Relaxed point defects in AsSbLi4Cu2S8 (P-4)

Each is one defect in a periodic cell, named by the atoms that it adds and removes. Nearby atoms may have rearranged, and its site needn't be the most stable one. Unless it was free, the lattice is the bulk crystal's, which may come from another functional.

One Cu vacancy (As4Cu7Li16S32Sb4, charge -1), loosely relaxed in r2SCAN:
63
Lattice="-11.1395 0 0 0 -11.1395 0 -5.5698 -5.5698 10.4426" pbc="T T T"
As -5.574 -11.127 -0.001
As -5.574 -5.583 0.001
As -0.013 -5.561 0.017
As -11.131 -0.016 0.011
Li -8.46 -8.392 0.07
Li -2.683 -8.329 0.079
S -9.89 -4.216 1.236
S -1.247 -1.365 1.229
S -10.029 -9.857 1.302
S -4.342 -9.824 1.273
S -6.802 -6.9 1.262
S -1.102 -6.873 1.305
S -4.353 -4.262 1.276
S -6.789 -1.325 1.262
Li -8.37 -11.108 2.501
Cu -5.571 -8.351 2.517
Li -2.75 -5.616 2.505
Cu -11.138 -2.784 2.505
Cu -5.567 -2.779 2.519
Li -2.734 -11.133 2.553
Li -8.38 -5.582 2.558
S -9.768 -12.615 3.798
S -4.177 -12.629 3.806
S -6.935 -9.666 3.829
S -12.537 -9.572 3.772
S -9.743 -7.121 3.772
S -4.214 -7.036 3.823
S -12.513 -4.089 3.807
S -6.96 -4.068 3.818
Sb -8.379 -13.918 5.215
Li -5.571 -11.156 5.236
Li -11.177 -11.069 5.165
Sb -2.793 -8.365 5.201
Sb -8.364 -8.331 5.181
Li -11.109 -5.65 5.174
Li -5.579 -5.568 5.242
Sb -13.91 -2.792 5.211
S -12.609 -12.518 6.611
S -7.075 -12.537 6.639
S -9.639 -9.757 6.606
S -4.091 -9.769 6.629
S -12.644 -6.968 6.623
S -7.053 -6.965 6.641
S -9.667 -4.204 6.609
S -4.069 -4.182 6.631
Li -11.127 -13.928 7.919
Li -5.563 -13.93 7.926
Cu -13.919 -11.14 7.912
Cu -8.359 -11.126 7.925
Li -11.131 -8.363 7.878
Li -5.563 -8.368 7.899
Cu -13.917 -5.569 7.927
Cu -8.353 -5.568 7.915
S -15.396 -6.801 9.149
S -12.487 -15.469 9.197
S -6.893 -15.503 9.171
S -9.794 -12.372 9.204
S -15.393 -12.341 9.17
S -12.449 -9.927 9.158
S -6.891 -9.908 9.159
S -9.835 -6.782 9.163
Li -8.369 -8.375 10.418
Li -13.919 -8.346 10.408
